Relaxed structures from a DFT study of Hf3N4 (I-43d)

They can include metastable forms and reference structures, such as a clean host or a free molecule. Learned potentials proposed many of the starting structures, and made any amorphous part.

A crystal (Hf3N4), relaxed in rev-vdW-DF2:
{"group": "I-43d", "cell": {"a": 6.699}, "sites": [["Hf", "12b", 0, 0.25, 0.875], ["N", "16c", 0.0681, 0.4319, 0.5681]]}
